Relaxed surfaces of Mo3P (I-42m)

Miller indices refer to the conventional cell with roughly a = 9.8 Å, c = 4.8 Å. A slab's termination, or an adsorbate's site, needn't be the most stable one. Unless it was free, the lattice is the bulk crystal's, which may come from another functional.

A (110) slab (24 Mo and 8 P atoms), relaxed in r2SCAN+rVV10:
32
Lattice="4.8078 0 0 2.4039 6.914 0 0 0 27.062" pbc="T T F"
Mo 3.757 0 7.663
P 2.335 2 7.732
P 4.739 4.914 7.732
Mo 4.752 2.504 7.823
Mo 2.348 4.41 7.823
Mo 1.239 0 8.735
Mo 1.31 2.713 10.028
Mo 3.714 4.201 10.028
Mo 3.619 1.298 10.085
Mo 6.023 5.616 10.085
Mo 1.109 0 11.309
P 2.38 1.996 12.124
P 4.784 4.918 12.124
Mo 4.807 2.462 12.506
Mo 2.404 4.452 12.506
Mo 3.564 0 12.85
Mo 1.161 0 14.212
Mo 2.404 2.462 14.556
Mo 4.807 4.452 14.556
P 4.784 1.996 14.938
P 2.38 4.918 14.938
Mo 3.513 0 15.753
Mo 1.215 1.298 16.977
Mo 3.714 2.713 17.034
Mo 6.118 4.201 17.034
Mo 3.619 5.616 16.977
Mo 3.643 0 18.327
Mo 2.348 2.504 19.239
Mo 4.752 4.41 19.239
P 4.739 2 19.33
P 2.335 4.914 19.33
Mo 1.353 0 19.399
